Relaxed surfaces of MnNi4 (Cmmm)

Miller indices refer to the conventional cell with roughly a = 3.5 Å, b = 17.6 Å, c = 3.5 Å. A slab's termination, or an adsorbate's site, needn't be the most stable one. Unless it was free, the lattice is the bulk crystal's, which may come from another functional.

A (132) slab (14 Mn and 56 Ni atoms, net moment 93.2 μB), relaxed in r2SCAN+rVV10 with the first 26 atoms held:
70
Lattice="7.8668 0 0 -3.1504 9.1266 0 0 0 24.7896" pbc="T T F"
Ni 0.783 4.04 10.499
Ni -1.578 7.607 10.64
Mn 7.078 2.122 10.801
Ni 4.716 5.681 10.939
Ni 5.506 0.204 11.102
Ni 3.144 3.854 11.265
Mn 0.783 7.412 11.403
Ni 1.572 1.927 11.564
Ni -0.789 5.494 11.704
Ni 0 0 11.863
Ni 5.506 3.632 12.021
Ni 3.144 7.2 12.161
Mn 3.933 1.714 12.322
Ni 1.572 5.273 12.46
Ni -0.789 8.923 12.623
Ni 0 3.446 12.786
Mn -2.361 7.004 12.925
Ni 6.295 1.519 13.085
Ni 3.933 5.087 13.226
Ni 1.572 8.719 13.384
Ni 2.361 3.224 13.542
Ni 0 6.792 13.683
Mn 0.789 1.307 13.844
Ni -1.572 4.865 13.982
Ni 3.933 8.515 14.145
Ni 4.723 3.038 14.308
Ni 0.864 6.697 7.296
Ni 1.475 1.185 7.403
Ni -0.713 4.893 7.582
Mn 5.449 2.982 7.73
Ni 4.646 8.435 7.692
Ni 3.14 6.51 8.001
Ni 3.901 0.961 8.103
Ni 1.559 4.654 8.262
Mn -0.835 8.183 8.314
Ni -0.011 2.745 8.504
Ni 5.468 6.289 8.629
Ni 6.283 0.842 8.788
Ni 3.917 4.464 8.987
Ni 1.593 8.074 9.096
Mn 2.383 2.54 9.237
Ni 0.01 6.112 9.433
Ni 0.772 0.621 9.59
Ni 6.271 4.258 9.74
Mn 3.929 7.829 9.913
Ni 4.712 2.331 10.021
Ni 2.358 5.914 10.201
Ni 3.134 0.396 10.339
Mn 2.36 6.599 14.433
Ni 3.143 1.103 14.615
Ni 0.792 4.675 14.743
Ni -1.557 8.326 14.918
Ni -0.764 2.806 15.048
Ni 4.715 6.367 15.212
Mn 5.511 0.886 15.329
Ni 3.141 4.432 15.524
Ni 0.791 8.092 15.705
Ni 1.596 2.613 15.846
Ni -0.006 0.723 16.142
Mn -0.809 6.21 16.054
Ni 5.517 4.262 16.244
Ni 3.115 7.861 16.424
Ni 3.964 2.415 16.562
Ni 1.582 5.948 16.656
Mn 2.395 0.495 16.944
Ni 0.003 4.044 16.915
Ni -2.501 7.775 17.059
Ni 6.269 2.249 17.228
Ni 4.853 0.309 17.537
Mn 3.948 5.696 17.483
